Relaxed structures from a DFT study of these cases:
- N on O's site with added H near the interface of amorphous Al2O3 on amorphous InGaZnO4
- N on O's site near the interface of amorphous Al2O3 on amorphous InGaZnO4

They can include metastable forms and reference structures, such as a clean host or a free molecule. Learned potentials proposed many of the starting structures, and made any amorphous part.

A periodic cell (Al52Ga20HIn20NO157Zn20, charge +3, net moment 1 μB), relaxed in r2SCAN:
271
Lattice="11 0 0 0 11 0 0 0 25.6374" pbc="T T T"
O 7.518 9.426 0.17
O 0.366 9.982 0.322
In 2.514 3.921 0.46
Zn 3.399 0.56 0.699
O 5.785 7.083 0.69
Zn 6.46 10.81 0.834
In 9.404 9.291 0.952
O 5.733 3.098 1.122
Ga 5.652 5.176 1.053
In 10.887 6.099 1.127
In 3.679 7.482 1.097
O 9.198 4.307 1.215
O 3.814 5.345 1.281
O 1.446 7.691 1.253
O 10.895 1.169 1.642
Zn 10.791 3.069 1.558
O 3.458 9.797 1.584
O 2.905 2.189 1.652
Zn 1.571 9.629 1.887
O 0.886 4.538 2.23
O 8.487 7.552 2.3
O 5.942 0.207 2.619
Ga 6.027 2.093 2.599
N 9.738 7.251 2.621
O 8.912 10.388 2.673
O 6.471 5.285 2.815
H 1.507 7.156 2.763
Zn 8.208 4.25 2.957
O 4.49 7.649 3.084
Ga 10.418 0.332 3.205
O 7.722 2.308 3.192
Ga 2.918 2.014 3.47
O 0.498 9.744 3.508
In 4.347 9.804 3.546
O 1.314 6.902 3.71
O 4.734 2.57 3.863
Ga 1.487 4.88 3.929
In 6.45 7.228 3.946
O 2.931 0.295 4.047
Zn 5.095 4.639 4.095
Ga 10.752 8.025 4.074
In 7.513 10.653 4.229
O 1.725 3.01 4.405
O 9.331 4.126 4.547
O 3.289 5.133 4.55
O 6.081 9.231 4.647
O 10.245 1.274 4.736
Zn 3.369 7.046 4.658
Zn 8.457 2.325 5.021
Zn 1.762 10.085 5.061
O 8.09 6.983 5.158
O 3.235 8.847 5.243
Zn 10.977 3.075 5.546
O 6.31 4.025 5.516
Ga 5.504 2.367 5.637
O 6.823 1.099 5.707
O 0.833 5.014 5.721
O 5.231 6.669 5.85
O 10.792 8.189 5.837
O 8.742 10.158 5.86
In 8.325 5.111 6.058
In 2.67 4.077 6.394
O 3.926 2.283 6.541
In 4.884 8.535 6.686
Zn 0.326 6.505 6.826
In 8.81 8.26 6.785
O 1.043 10.702 6.758
In 10.023 0.477 6.914
O 9.382 2.544 6.858
Zn 2.474 1.048 7.151
O 1.238 2.681 7.178
O 4.585 10.556 7.181
Zn 5.644 5.454 7.421
O 9.496 6.291 7.476
O 1.757 7.5 7.615
O 6.943 8.773 7.722
In 6.626 10.942 7.661
O 4.003 4.494 7.926
O 7.412 4.564 7.857
Ga 0.972 9.141 7.852
O 8.505 0.422 8.426
O 6.064 1.949 8.475
Ga 4.371 2.74 8.534
In 8.062 2.662 8.55
O 10.22 8.983 8.491
O 4.334 8.351 8.789
O 3.302 1.195 8.985
In 0.315 3.127 8.996
Ga 3.99 10.237 8.983
Zn 8.531 5.607 9.101
O 2.12 9.761 9.227
O 10.992 1.056 9.258
O 5.933 6.155 9.312
Zn 2.509 7.457 9.37
O 9.484 3.881 9.634
In 6.317 8.215 9.716
O 5.702 10.46 9.825
Zn 1.687 0.445 10.033
O 1.806 3.991 10.046
Ga 10.074 7.97 10.092
O 8.342 7.188 10.226
In 9.42 0.247 10.412
O 4.578 3.418 10.359
Ga 4.791 5.292 10.443
O 0.537 6.946 10.379
Zn 6.035 1.346 10.515
O 7.934 1.787 10.603
O 3.29 6.433 10.754
Ga 2.928 3.033 11.235
O 9.807 9.407 11.274
O 2.123 1.43 11.588
In 1.248 5.414 11.645
In 9.137 3.047 11.748
O 3.385 9.354 11.832
Zn 7.55 6.419 12.001
Ga 4.228 7.542 12.006
O 5.905 8.51 11.956
O 5.468 5.957 12.094
O 5.166 1.271 12.221
O 10.096 1.055 12.346
O 10.98 3.708 12.255
Zn 4.973 10.369 12.33
O 8.114 4.68 12.452
O 2.86 4.249 12.573
Ga 0.871 1.261 12.915
Ga 9.802 8.981 13.075
O 8.293 7.839 13.242
Ga 2.256 9.114 13.284
O 0.517 8.282 13.418
Zn 4.366 4.922 13.482
O 3.224 7.342 13.506
Ga 5.943 2.032 13.667
O 7.82 2.205 13.705
O 0.589 5.619 13.668
Ga 6.668 8.497 13.794
O 1.457 10.761 13.817
O 5.881 3.831 14.019
Al 0.027 4.009 14.073
Al 7.713 4.122 14.08
O 6.211 10.246 14.056
O 0.738 2.38 14.334
O 9.494 10.048 14.541
Al 0.614 7.005 14.661
In 9.274 1.147 14.836
O 9.387 3.822 14.856
O 7.428 5.626 15.067
O 3.042 9.257 15.079
O 5.703 7.652 15.233
Al 3.601 7.538 15.322
O 5.309 1.49 15.36
O 4.1 5.719 15.356
O 10.162 7.283 15.6
Al 1.855 10.462 15.566
Al 6.141 10.961 15.67
O 3.015 3.398 15.768
O 1.941 6.797 15.757
Al 5.793 5.747 15.86
O 0.628 4.254 16.023
Al 9.781 9.033 16.005
Al 1.35 2.509 16.061
Al 2.414 5.058 16.053
Al 8.609 6.537 16.071
O 7.787 0.335 16.232
O 2.185 0.987 16.28
O 8.148 8.311 16.337
Al 4.558 2.794 16.38
O 0.411 9.7 16.362
O 10.474 1.891 16.533
Al 9.782 3.611 16.686
O 5.701 4.141 16.791
O 5.492 9.793 16.812
Al 6.483 8.269 16.939
O 8.038 2.832 17.241
O 8.912 5.182 17.211
O 3.933 7.69 17.28
O 6.642 6.434 17.385
Al 7.253 4.349 17.62
O 2.684 10.177 17.732
Al 7.854 1.176 17.788
O 2.468 5.219 17.824
Al 4.146 9.334 17.85
O 4.236 1.937 17.882
O 1.497 2.583 18.039
Al 2.58 1.044 18.117
Al 0.941 9.591 18.074
Al 2.7 6.885 18.303
O 10.289 3.542 18.524
Al 10.838 1.799 18.625
O 1.336 7.948 18.561
O 10.161 9.103 18.596
O 6.441 0.556 18.68
Al 1.15 4.301 18.657
O 6.734 8.536 18.725
O 0.815 0.216 18.839
O 9.264 0.837 18.788
O 0.123 5.734 19.046
Al 7.193 6.825 19.151
O 7.439 4.731 19.343
Al 9.436 5.056 19.27
Al 10.678 7.458 19.317
Al 5.033 1.513 19.419
O 8.925 6.836 19.366
O 4.533 9.358 19.646
Al 9.441 10.313 19.663
Al 6.354 9.989 19.794
O 3.319 0.879 19.875
O 3.475 6.742 19.901
O 1.971 4.197 20.291
O 5.88 2.82 20.405
O 5.946 6.413 20.361
O 0.415 1.935 20.457
O 7.957 10.169 20.538
Al 0.918 0.213 20.721
Al 6.09 4.643 20.727
Al 4.816 7.776 20.726
O 5.532 0.343 20.927
O 2.019 9.771 20.876
O 9.684 4.721 21.047
Al 2.965 5.475 21.011
Al 3.705 10.461 20.953
O 0.062 7.512 21.053
O 10.396 10.382 21.104
Al 1.353 2.996 21.433
O 6.164 8.766 21.505
Al 6.453 1.691 21.705
O 4.379 4.59 21.663
Al 0.097 5.782 21.821
Al 1.645 8.169 21.777
O 3.6 8.255 22.011
O 1.87 6.316 22.088
Al 7.604 9.514 22.125
O 8.155 2.119 22.181
Al 8.706 3.868 22.22
O 7.125 4.728 22.25
O 2.724 2.39 22.434
O 0.951 0.459 22.563
O 0.603 4.046 22.576
O 3.821 10.883 22.806
Al 4.119 3.341 22.895
Al 10.618 10.196 22.866
O 9.075 9.026 22.993
O 5.558 2.29 23.133
O 7.045 10.975 23.149
Al 2.429 0.855 23.308
O 10.226 6.042 23.34
O 0.768 8.844 23.342
Al 6.592 5.717 23.624
O 5.075 6.468 23.645
Al 4.114 7.886 23.633
Al 8.349 1.17 23.731
Al 5.316 10.74 23.738
Al 9.393 7.463 23.794
O 9.251 3.748 23.931
O 9.886 0.393 24.201
Al 10.999 4.207 24.183
O 7.674 7.059 24.152
O 5.349 9.059 24.295
O 4.013 3.408 24.667
O 2.837 8.025 24.824
O 2.045 0.707 24.986
Al 5.616 2.52 25.026
O 7.51 1.964 25.103
O 6.644 4.608 25.055
Al 6.577 8.072 25.144
Al 1.078 8.413 25.075
O 5.156 0.701 25.274
O 0.332 2.724 25.262
O 1.011 5.209 25.253
Ga 8.216 3.665 25.446
O 10.24 7.74 25.367
Al 0.304 0.882 25.457

A periodic cell (Al52Ga20HIn20NO157Zn20, charge +3, net moment 1 μB), relaxed in r2SCAN:
271
Lattice="11 0 0 0 11 0 0 0 25.6374" pbc="T T T"
O 7.471 9.438 0.17
O 0.384 10.057 0.308
In 2.499 3.914 0.458
Zn 3.372 0.57 0.698
O 5.772 7.097 0.679
In 9.417 9.415 0.759
Zn 6.23 10.648 0.857
Ga 5.647 5.191 1.049
O 5.739 3.086 1.129
In 3.648 7.47 1.081
O 1.487 7.789 1.136
O 9.138 4.264 1.24
O 3.812 5.341 1.268
In 0.087 6.209 1.272
Zn 10.744 3.122 1.531
O 3.483 9.815 1.574
O 10.937 1.216 1.656
O 2.931 2.194 1.656
Zn 1.579 9.6 1.894
O 0.921 4.484 2.231
O 8.778 8.025 2.309
H 8.479 0.743 2.381
Ga 6.012 2.055 2.586
O 8.813 10.821 2.576
O 5.923 0.16 2.659
N 9.821 7.301 2.684
O 6.453 5.285 2.818
Zn 8.178 4.236 2.957
O 7.748 2.208 3.134
O 4.465 7.649 3.083
Ga 10.571 0.388 3.247
Ga 2.906 2.018 3.469
O 0.447 9.733 3.486
In 4.307 9.793 3.563
O 1.331 6.782 3.716
O 4.74 2.521 3.868
O 2.866 0.284 4.02
Ga 1.475 4.893 3.952
Zn 5.07 4.598 4.082
In 6.324 7.172 4.073
Ga 10.929 7.898 4.124
In 7.462 10.595 4.319
O 1.735 3.008 4.425
O 9.299 4.09 4.54
Zn 3.151 7.066 4.494
O 3.309 5.119 4.593
O 6.017 9.209 4.704
O 10.28 1.282 4.771
Zn 8.458 2.31 5.018
O 8.075 6.972 5.123
Zn 1.723 10.089 5.07
O 3.186 8.833 5.237
O 6.369 3.969 5.437
Ga 5.515 2.351 5.645
Zn 10.992 3.058 5.586
O 6.828 1.073 5.743
O 0.812 4.948 5.786
O 8.815 10.12 5.799
O 5.251 6.64 5.937
O 10.832 8.185 5.883
In 8.302 5.1 6.042
In 2.681 4.061 6.405
O 3.945 2.264 6.554
In 4.773 8.489 6.716
In 8.804 8.241 6.766
O 1.039 10.687 6.773
In 10.022 0.457 6.948
O 9.382 2.518 6.87
Zn 0.328 6.467 6.85
Zn 2.508 1.004 7.162
O 1.269 2.633 7.202
O 4.514 10.52 7.213
Zn 5.636 5.46 7.487
O 9.471 6.279 7.461
O 1.772 7.462 7.634
O 6.931 8.766 7.718
In 6.56 10.916 7.717
O 7.393 4.54 7.844
Ga 0.956 9.095 7.822
O 4.006 4.471 7.95
O 8.472 0.387 8.42
O 6.051 1.933 8.491
In 8.053 2.641 8.544
O 10.207 8.964 8.485
Ga 4.358 2.72 8.552
O 4.322 8.323 8.838
O 3.295 1.174 9.015
In 0.311 3.113 8.987
Ga 3.955 10.204 9.037
Zn 8.516 5.588 9.092
O 10.955 1.04 9.246
O 2.085 9.731 9.231
O 5.944 6.127 9.361
Zn 2.466 7.448 9.415
O 9.476 3.867 9.625
In 6.324 8.197 9.717
O 5.688 10.45 9.84
Zn 1.649 0.427 10.018
O 1.798 3.971 10.051
Ga 10.067 7.959 10.087
O 8.342 7.17 10.224
In 9.395 0.229 10.412
O 4.574 3.393 10.381
O 0.532 6.936 10.382
Zn 6.017 1.354 10.531
Ga 4.78 5.266 10.474
O 7.922 1.776 10.6
O 3.278 6.408 10.775
Ga 2.915 3.004 11.24
O 9.799 9.394 11.271
O 2.099 1.405 11.577
In 1.248 5.395 11.645
In 9.132 3.037 11.741
O 3.389 9.343 11.824
Zn 7.546 6.407 12.001
Ga 4.229 7.526 12.012
O 5.909 8.492 11.958
O 5.457 5.942 12.118
O 5.154 1.256 12.235
O 10.085 1.042 12.342
O 10.972 3.699 12.254
Zn 4.979 10.352 12.335
O 8.104 4.665 12.446
O 2.852 4.219 12.581
Ga 0.859 1.244 12.913
Ga 9.802 8.97 13.073
O 8.296 7.825 13.242
Ga 2.259 9.11 13.28
O 0.519 8.276 13.41
Zn 4.354 4.897 13.493
O 3.217 7.341 13.508
Ga 5.941 2.021 13.672
O 7.819 2.195 13.703
O 0.589 5.611 13.663
Ga 6.673 8.485 13.796
O 1.457 10.752 13.818
O 5.879 3.818 14.027
Al 0.025 4.001 14.07
Al 7.71 4.112 14.078
O 6.219 10.236 14.054
O 0.728 2.367 14.331
O 9.497 10.042 14.536
Al 0.618 6.999 14.653
In 9.278 1.143 14.832
O 9.386 3.815 14.851
O 7.427 5.619 15.061
O 3.049 9.255 15.077
O 5.705 7.645 15.231
Al 3.6 7.534 15.321
O 5.311 1.479 15.365
O 4.099 5.715 15.354
O 10.165 7.28 15.591
Al 1.86 10.457 15.568
Al 6.149 10.953 15.668
O 3.017 3.394 15.762
O 1.94 6.793 15.755
Al 5.793 5.742 15.856
O 0.629 4.249 16.011
Al 2.413 5.053 16.048
Al 9.785 9.029 16
Al 1.351 2.505 16.056
Al 8.613 6.532 16.058
O 7.794 0.33 16.229
O 2.187 0.986 16.276
O 8.151 8.305 16.329
Al 4.56 2.79 16.378
O 0.413 9.696 16.36
O 10.477 1.89 16.533
Al 9.782 3.609 16.681
O 5.702 4.138 16.79
O 5.498 9.786 16.806
Al 6.487 8.262 16.935
O 8.04 2.831 17.233
O 8.916 5.181 17.202
O 3.933 7.688 17.272
O 6.645 6.427 17.381
Al 7.257 4.349 17.615
O 2.684 10.175 17.724
Al 7.856 1.177 17.782
O 2.468 5.215 17.819
Al 4.146 9.332 17.837
O 4.236 1.937 17.881
O 1.501 2.584 18.035
Al 2.583 1.045 18.114
Al 0.943 9.591 18.074
Al 2.703 6.881 18.296
O 10.292 3.545 18.518
Al 10.84 1.802 18.616
O 1.341 7.947 18.56
O 10.166 9.103 18.593
O 6.443 0.556 18.672
Al 1.155 4.299 18.659
O 6.742 8.531 18.718
O 0.816 0.221 18.833
O 9.267 0.841 18.783
O 0.129 5.734 19.048
Al 7.202 6.822 19.144
O 7.451 4.724 19.339
Al 9.442 5.054 19.268
Al 10.681 7.458 19.312
Al 5.034 1.508 19.417
O 8.932 6.833 19.36
O 4.54 9.357 19.628
Al 9.446 10.318 19.655
Al 6.36 9.987 19.785
O 3.323 0.871 19.869
O 3.491 6.734 19.886
O 1.974 4.203 20.293
O 5.885 2.817 20.401
O 5.957 6.406 20.351
O 0.417 1.948 20.451
O 7.963 10.172 20.527
Al 0.917 0.227 20.715
Al 6.1 4.638 20.723
Al 4.831 7.774 20.7
O 5.538 0.338 20.92
O 2.01 9.78 20.86
Al 3.704 10.444 20.944
O 9.697 4.724 21.046
Al 2.98 5.476 21.006
O 0.063 7.517 21.048
O 10.395 10.394 21.099
Al 1.348 3.008 21.44
O 6.18 8.762 21.485
Al 6.466 1.685 21.696
O 4.391 4.594 21.669
Al 0.117 5.787 21.806
Al 1.649 8.181 21.76
O 3.616 8.285 21.971
O 1.887 6.334 22.071
Al 7.612 9.516 22.115
O 8.166 2.128 22.175
Al 8.717 3.873 22.219
O 7.133 4.725 22.242
O 2.729 2.396 22.416
O 0.94 0.481 22.56
O 0.618 4.066 22.589
O 3.814 10.885 22.791
Al 4.125 3.335 22.892
Al 10.621 10.207 22.857
O 9.081 9.031 22.997
O 5.551 2.261 23.125
O 7.055 10.989 23.123
Al 2.432 0.866 23.288
O 10.264 6.046 23.337
O 0.786 8.871 23.312
Al 6.613 5.718 23.615
O 5.127 6.527 23.619
Al 4.146 7.929 23.592
Al 8.342 1.183 23.727
Al 5.322 10.78 23.708
Al 9.424 7.462 23.799
O 9.248 3.789 23.932
O 9.872 0.394 24.221
Al 10.99 4.301 24.189
O 7.707 7.049 24.157
O 5.376 9.096 24.266
O 4.018 3.408 24.662
O 2.874 8.058 24.767
O 2.055 0.758 24.967
Al 5.619 2.52 25.031
O 6.621 4.615 25.05
Al 1.112 8.434 25.035
O 7.5 1.987 25.076
Al 6.57 8.057 25.11
O 5.135 0.704 25.265
O 0.331 2.769 25.252
O 1.02 5.255 25.289
O 10.286 7.785 25.334
Ga 8.203 3.679 25.439
Al 0.328 0.938 25.451

A periodic cell (Al52Ga20HIn20NO157Zn20, charge +3, net moment 1 μB), relaxed in r2SCAN:
271
Lattice="11 0 0 0 11 0 0 0 25.6374" pbc="T T T"
O 7.569 9.399 0.226
O 0.405 10.038 0.244
In 2.623 3.97 0.396
Zn 3.368 0.647 0.686
O 5.811 7.072 0.651
Zn 6.46 10.773 0.855
In 3.711 7.571 1.041
In 9.492 9.27 0.966
O 5.674 3.111 1.119
Ga 5.626 5.185 1.075
O 1.555 7.849 1.119
O 8.844 4.662 1.202
H 8.505 5.585 1.174
O 3.8 5.418 1.254
In 0.242 6.268 1.349
O 3.478 9.901 1.56
O 10.897 1.075 1.662
O 2.757 2.264 1.67
Zn 0.22 2.906 1.666
Zn 1.583 9.69 1.877
O 8.434 7.221 2.305
O 0.756 4.511 2.355
N 9.728 7.368 2.523
O 5.941 0.231 2.627
Ga 6.011 2.12 2.604
O 8.889 10.332 2.687
O 6.383 5.289 2.854
O 4.47 7.699 3.038
Zn 8.095 4.258 3.103
Ga 10.391 0.277 3.239
O 7.719 2.319 3.169
Ga 2.9 2.069 3.507
O 0.504 9.725 3.496
In 4.335 9.846 3.54
O 1.177 6.807 3.656
O 4.709 2.61 3.855
O 2.91 0.334 4.04
Ga 1.37 4.933 4.044
In 6.412 7.229 3.994
Ga 10.773 7.975 4.063
Zn 5.025 4.738 4.231
In 7.492 10.643 4.234
Zn 3.059 7.136 4.358
O 1.693 3.034 4.452
O 9.311 4.108 4.591
O 3.213 5.205 4.618
O 6.05 9.235 4.647
O 10.222 1.239 4.754
Zn 8.456 2.3 5.037
Zn 1.735 10.114 5.05
O 8.113 6.979 5.138
O 3.194 8.846 5.191
O 6.342 4.006 5.489
Ga 5.492 2.378 5.625
Zn 10.975 3.022 5.615
O 6.803 1.105 5.684
O 10.755 8.21 5.835
O 0.765 4.965 5.855
O 5.309 6.622 5.868
O 8.664 10.177 5.915
In 8.317 5.123 6.089
O 3.924 2.296 6.542
In 2.652 4.105 6.45
In 4.786 8.465 6.656
Zn 0.292 6.532 6.847
In 8.782 8.254 6.78
O 1.038 10.7 6.763
O 9.387 2.499 6.888
In 10.01 0.437 6.968
Zn 2.49 1.035 7.152
O 1.259 2.648 7.22
O 4.565 10.509 7.159
Zn 5.658 5.463 7.463
O 9.462 6.308 7.509
O 1.757 7.5 7.608
In 6.623 10.894 7.614
O 6.914 8.738 7.713
Ga 0.97 9.137 7.849
O 7.405 4.532 7.873
O 4.023 4.486 7.954
O 8.475 0.391 8.46
O 6.06 1.905 8.471
Ga 4.381 2.72 8.537
O 10.219 8.989 8.493
In 8.052 2.63 8.566
O 4.315 8.314 8.775
O 3.313 1.171 8.987
In 0.306 3.108 9.016
Ga 3.987 10.209 8.97
Zn 8.509 5.589 9.127
O 2.119 9.746 9.228
O 10.975 1.034 9.28
O 5.949 6.136 9.348
Zn 2.488 7.45 9.381
O 9.472 3.861 9.643
In 6.308 8.206 9.705
O 5.687 10.422 9.825
Zn 1.688 0.43 10.029
O 1.809 3.977 10.047
Ga 10.072 7.964 10.086
O 8.343 7.185 10.235
In 9.406 0.233 10.44
O 4.584 3.395 10.364
O 0.539 6.941 10.373
Zn 6.03 1.305 10.505
Ga 4.785 5.27 10.457
O 7.925 1.77 10.627
O 3.286 6.419 10.758
Ga 2.931 3.014 11.234
O 9.82 9.394 11.284
O 2.117 1.416 11.584
In 1.262 5.407 11.641
In 9.132 3.042 11.755
O 3.387 9.336 11.834
Zn 7.541 6.412 11.998
Ga 4.229 7.524 12.013
O 5.908 8.489 11.961
O 5.46 5.94 12.106
O 5.17 1.252 12.22
O 10.974 3.717 12.247
Zn 4.978 10.35 12.323
O 10.095 1.052 12.383
O 8.104 4.673 12.453
O 2.869 4.232 12.569
Ga 0.881 1.248 12.926
Ga 9.811 8.955 13.08
O 8.3 7.82 13.248
Ga 2.264 9.105 13.29
O 0.53 8.268 13.422
Zn 4.365 4.903 13.492
O 3.226 7.33 13.515
Ga 5.945 2.021 13.662
O 7.823 2.2 13.713
O 0.631 5.605 13.678
Ga 6.676 8.485 13.791
O 1.467 10.752 13.828
O 5.882 3.816 14.028
O 6.224 10.235 14.049
Al 0.038 4.004 14.062
Al 7.716 4.112 14.082
O 0.775 2.393 14.326
O 9.505 10.03 14.54
Al 0.637 6.994 14.667
In 9.283 1.129 14.822
O 9.403 3.825 14.847
O 7.432 5.613 15.068
O 3.058 9.249 15.083
O 5.713 7.643 15.233
Al 3.615 7.53 15.325
O 5.316 1.478 15.36
O 4.11 5.71 15.361
O 10.178 7.269 15.594
Al 1.872 10.453 15.578
Al 6.153 10.951 15.661
O 3.028 3.392 15.773
O 1.955 6.791 15.778
Al 5.802 5.737 15.866
O 0.64 4.248 16.045
Al 9.796 9.019 16.002
Al 1.363 2.505 16.059
Al 2.429 5.049 16.061
Al 8.624 6.523 16.057
O 7.799 0.321 16.225
O 2.194 0.985 16.283
O 8.164 8.295 16.331
Al 4.57 2.783 16.382
O 0.422 9.69 16.364
O 10.489 1.885 16.517
Al 9.796 3.604 16.677
O 5.712 4.131 16.8
O 5.507 9.785 16.804
Al 6.498 8.262 16.93
O 8.051 2.819 17.223
O 8.918 5.173 17.204
O 3.951 7.684 17.278
O 6.652 6.428 17.387
Al 7.271 4.334 17.615
O 2.692 10.17 17.721
Al 7.865 1.167 17.777
O 2.496 5.205 17.835
Al 4.156 9.331 17.835
O 4.244 1.927 17.886
O 1.508 2.579 18.049
Al 2.59 1.038 18.12
Al 0.952 9.586 18.076
Al 2.711 6.88 18.293
O 10.289 3.529 18.524
Al 10.848 1.795 18.623
Al 1.148 4.303 18.638
O 1.354 7.948 18.563
O 10.173 9.092 18.595
O 6.455 0.549 18.678
O 6.768 8.538 18.713
O 0.826 0.216 18.836
O 9.276 0.828 18.777
O 0.114 5.739 18.96
Al 7.214 6.83 19.136
O 7.472 4.699 19.341
Al 9.451 5.051 19.263
Al 10.693 7.445 19.303
Al 5.038 1.488 19.419
O 8.936 6.828 19.383
O 4.558 9.349 19.622
Al 9.451 10.308 19.654
Al 6.372 9.982 19.783
O 3.336 0.849 19.876
O 3.48 6.744 19.898
O 1.907 4.242 20.316
O 5.953 6.393 20.315
O 5.897 2.796 20.398
O 0.414 1.935 20.463
O 7.97 10.185 20.539
Al 0.93 0.215 20.716
Al 6.106 4.627 20.693
Al 4.844 7.767 20.686
O 5.543 0.317 20.932
O 2.016 9.767 20.855
Al 2.98 5.476 21.005
O 0.108 7.467 21.035
Al 3.714 10.415 20.964
O 9.743 4.727 21.052
O 10.408 10.373 21.091
Al 1.327 3.008 21.45
O 6.204 8.734 21.476
O 4.395 4.57 21.619
Al 6.484 1.664 21.688
Al 0.161 5.771 21.846
Al 1.669 8.171 21.756
O 3.645 8.33 21.955
O 1.932 6.33 22.119
Al 7.62 9.504 22.117
O 8.177 2.134 22.178
Al 8.714 3.884 22.19
O 7.134 4.735 22.213
O 2.736 2.385 22.382
O 0.959 0.454 22.559
O 0.628 4.033 22.654
Al 4.144 3.311 22.834
Al 10.622 10.189 22.847
O 3.823 10.89 22.834
O 9.085 9.002 22.987
O 5.576 2.258 23.116
O 7.065 10.986 23.133
Al 2.431 0.88 23.296
O 0.788 8.852 23.295
O 10.327 6.056 23.381
O 5.109 6.509 23.55
Al 6.6 5.717 23.591
Al 4.186 7.947 23.569
Al 8.354 1.173 23.717
Al 5.335 10.783 23.744
Al 9.445 7.457 23.821
O 9.209 3.868 23.913
O 9.877 0.389 24.16
Al 10.962 4.294 24.237
O 7.726 7.01 24.18
O 5.437 9.085 24.27
O 4.028 3.4 24.607
O 2.909 8.107 24.738
O 2.015 0.891 24.976
Al 5.635 2.549 25.009
O 6.56 4.57 25
Al 1.136 8.475 25.021
O 7.532 1.986 25.099
Al 6.637 8.074 25.137
O 5.176 0.725 25.291
O 0.076 2.745 25.331
Al 0.244 0.899 25.422
Ga 8.176 3.696 25.387
O 1.045 5.181 25.355
O 10.308 7.761 25.36
